Relaxed crystal structures

Mn5Bi (P4/nmm), relaxed in r2SCAN:
{"group": "P4/nmm", "origin": 1, "cell": {"a": 4.361, "c": 12.438}, "sites": [["Mn", "2a", 0, 0, 0], ["Mn", "2c", 0, 0.5, 0.1206], ["Mn", "2c", 0, 0.5, 0.8735], ["Mn", "4f", 0, 0, 0.2504], ["Bi", "2c", 0, 0.5, 0.395]]}

KMn4Ir2As2 (P4/mmm), relaxed in r2SCAN:
{"group": "P4/mmm", "cell": {"a": 3.924, "c": 10.782}, "sites": [["K", "1a", 0, 0, 0], ["As", "2h", 0.5, 0.5, 0.1889], ["Mn", "4i", 0, 0.5, 0.3357], ["Ir", "1b", 0, 0, 0.5], ["Ir", "1d", 0.5, 0.5, 0.5]]}

CsMn6Ir4As2 (I4/mmm), relaxed in r2SCAN:
{"group": "I4/mmm", "cell": {"a": 3.92, "c": 30.197}, "sites": [["Cs", "2a", 0, 0, 0], ["As", "4e", 0, 0, 0.4199], ["Mn", "8g", 0, 0.5, 0.1322], ["Mn", "4d", 0, 0.5, 0.25], ["Ir", "4e", 0, 0, 0.1908], ["Ir", "4e", 0, 0, 0.3099]]}

NaMn3Ir2As (P4/nmm), relaxed in r2SCAN:
{"group": "P4/nmm", "origin": 1, "cell": {"a": 3.939, "c": 14.463}, "sites": [["Mn", "2a", 0, 0, 0], ["Ir", "2c", 0, 0.5, 0.1246], ["Ir", "2c", 0, 0.5, 0.8763], ["Mn", "4f", 0, 0, 0.2447], ["As", "2c", 0, 0.5, 0.358], ["Na", "2c", 0, 0.5, 0.5734]]}

NaMn5Ir4As (P4/nmm), relaxed in r2SCAN:
{"group": "P4/nmm", "origin": 1, "cell": {"a": 3.913, "c": 21.677}, "sites": [["Mn", "2a", 0, 0, 0], ["Ir", "2c", 0, 0.5, 0.0823], ["Ir", "2c", 0, 0.5, 0.9174], ["Mn", "4f", 0, 0, 0.1647], ["Ir", "2c", 0, 0.5, 0.2486], ["Ir", "2c", 0, 0.5, 0.7523], ["Mn", "4f", 0, 0, 0.3291], ["As", "2c", 0, 0.5, 0.4049], ["Na", "2c", 0, 0.5, 0.549]]}

CsMn6Ni4As2 (I4/mmm), relaxed in r2SCAN:
{"group": "I4/mmm", "cell": {"a": 4.028, "c": 27.976}, "sites": [["Cs", "2a", 0, 0, 0], ["As", "4e", 0, 0, 0.4144], ["Mn", "8g", 0, 0.5, 0.1403], ["Mn", "4d", 0, 0.5, 0.25], ["Ni", "4e", 0, 0, 0.195], ["Ni", "4e", 0, 0, 0.3026]]}

NaMn7Ir6As (P4/nmm), relaxed in r2SCAN:
{"group": "P4/nmm", "origin": 1, "cell": {"a": 3.899, "c": 28.928}, "sites": [["Mn", "2a", 0, 0, 0], ["Ir", "2c", 0, 0.5, 0.0621], ["Ir", "2c", 0, 0.5, 0.9379], ["Mn", "4f", 0, 0, 0.1241], ["Ir", "2c", 0, 0.5, 0.1862], ["Ir", "2c", 0, 0.5, 0.8137], ["Mn", "4f", 0, 0, 0.2481], ["Ir", "2c", 0, 0.5, 0.3113], ["Ir", "2c", 0, 0.5, 0.6893], ["Mn", "4f", 0, 0, 0.3718], ["As", "2c", 0, 0.5, 0.4287], ["Na", "2c", 0, 0.5, 0.5367]]}

NaMn7Ir6As (P4/nmm), relaxed in r2SCAN:
{"group": "P4/nmm", "origin": 1, "cell": {"a": 3.902, "c": 57.772}, "sites": [["Mn", "2a", 0, 0, 0], ["Mn", "4f", 0, 0, 0.0621], ["Mn", "4f", 0, 0, 0.1242], ["Mn", "4f", 0, 0, 0.1862], ["Mn", "4f", 0, 0, 0.2483], ["Mn", "4f", 0, 0, 0.3103], ["Mn", "4f", 0, 0, 0.3722], ["Mn", "2b", 0, 0, 0.5], ["Ir", "2c", 0, 0.5, 0.031], ["Ir", "2c", 0, 0.5, 0.969], ["Ir", "2c", 0, 0.5, 0.0931], ["Ir", "2c", 0, 0.5, 0.9069], ["Ir", "2c", 0, 0.5, 0.1552], ["Ir", "2c", 0, 0.5, 0.8448], ["Ir", "2c", 0, 0.5, 0.2173], ["Ir", "2c", 0, 0.5, 0.7827], ["Ir", "2c", 0, 0.5, 0.2793], ["Ir", "2c", 0, 0.5, 0.7206], ["Ir", "2c", 0, 0.5, 0.3419], ["Ir", "2c", 0, 0.5, 0.6584], ["As", "2c", 0, 0.5, 0.4007], ["As", "2c", 0, 0.5, 0.5276], ["Na", "2c", 0, 0.5, 0.5819], ["Na", "2c", 0, 0.5, 0.4544]]}

NaMn5Ir4As (P4/nmm), relaxed in r2SCAN:
{"group": "P4/nmm", "origin": 1, "cell": {"a": 3.916, "c": 43.293}, "sites": [["Mn", "2a", 0, 0, 0], ["Mn", "4f", 0, 0, 0.0825], ["Mn", "4f", 0, 0, 0.1651], ["Mn", "4f", 0, 0, 0.2475], ["Mn", "4f", 0, 0, 0.3298], ["Mn", "2b", 0, 0, 0.5], ["Ir", "2c", 0, 0.5, 0.0413], ["Ir", "2c", 0, 0.5, 0.9587], ["Ir", "2c", 0, 0.5, 0.1238], ["Ir", "2c", 0, 0.5, 0.8762], ["Ir", "2c", 0, 0.5, 0.2063], ["Ir", "2c", 0, 0.5, 0.7936], ["Ir", "2c", 0, 0.5, 0.2895], ["Ir", "2c", 0, 0.5, 0.7109], ["As", "2c", 0, 0.5, 0.3677], ["As", "2c", 0, 0.5, 0.5367], ["Na", "2c", 0, 0.5, 0.6092], ["Na", "2c", 0, 0.5, 0.4393]]}

NaMn5Ir4As (P4/nmm), relaxed in r2SCAN:
{"group": "P4/nmm", "origin": 1, "cell": {"a": 3.964, "c": 21.357}, "sites": [["Mn", "2a", 0, 0, 0], ["Mn", "2c", 0, 0.5, 0.0891], ["Mn", "2c", 0, 0.5, 0.9103], ["Ir", "4f", 0, 0, 0.1686], ["Mn", "2c", 0, 0.5, 0.2505], ["Mn", "2c", 0, 0.5, 0.745], ["Ir", "4f", 0, 0, 0.3345], ["As", "2c", 0, 0.5, 0.404], ["Na", "2c", 0, 0.5, 0.5525]]}
